Computed properties of Lu3O4Br (P4/mmm)

Lu3O4Br was built from La3O4At (P4/mmm; itself a constructed crystal) by replacing La by Lu, then replacing At by Br.

Method
VASP relaxed the cell in r2SCAN, with PBE PAW potentials (O, Br, Lu), a 520 eV cutoff, Gaussian smearing of 0.02 eV. That geometry also served for the hybrid HSE06 (VASP). A copy was also relaxed with PBEsol (VASP) and the machine-learned potential PET-MAD-S 1.6.

Computing times, on virtual CPUs of a shared Intel Xeon server
Method | k-points | One run
r2SCAN (VASP) | 6×6×3 | 5.6 min on 1 CPU
PBEsol (VASP) | 6×6×3 | 2.3 min on 1 CPU
mTASK (VASP) | 6×6×3 | 19 min on 1 CPU
DD-PBE0 (VASP) | 4×4×2 | 5.6 min on 16 CPUs
HSE06 (VASP) | 4×4×2 | 6.3 min on 16 CPUs
PET-MAD-S 1.6 | n/a | under 1 s on 1 CPU
One run is the wall time to compute the 8-atom cell from scratch, at fixed geometry with those k-points, plus any analysis of its bands, orbitals and charges, which differs between methods. One run of DD-PBE0 (VASP) leaves out the run for its permittivity.

The formation energy's elemental references include the Br2 molecule.

Properties
Property | Method and value
Band gap (eV) | r2SCAN gives 1.48, HSE06 gives 2.34, PBEsol gives 0.82
Formation energy (eV/atom) | r2SCAN gives −3.460, PBEsol gives −3.217
Volume per atom (Å³) | r2SCAN gives 16.35, PBEsol gives 15.97, PET-MAD-S 1.6 gives 16.08
Harmonic-mean electron mass (m_e) | r2SCAN gives 0.374, PBEsol gives 0.326
Long-wavelength refractive index | PBEsol gives 2.17
Highest TO phonon at Γ (cm⁻¹) | PBEsol gives 568, PET-MAD-S 1.6 gives 581

In r2SCAN the gap is indirect; the valence edge is mainly O p; the conduction edge is mainly Lu s, Lu d and Br s. mTASK in the program VASP disagrees on the band gap, giving 3.72 eV.

Stability
At 0 K, PBEsol finds it unstable against strain.

Structure
{"space_group": "P4/mmm (No. 123)", "abc_angstrom": [3.841, 3.841, 8.868], "angles": [90, 90, 90], "sites": [["O", "4i", 0, 0.5, 0.1524], ["Lu", "1a", 0, 0, 0], ["Lu", "2h", 0.5, 0.5, 0.2533], ["Br", "1b", 0, 0, 0.5]]}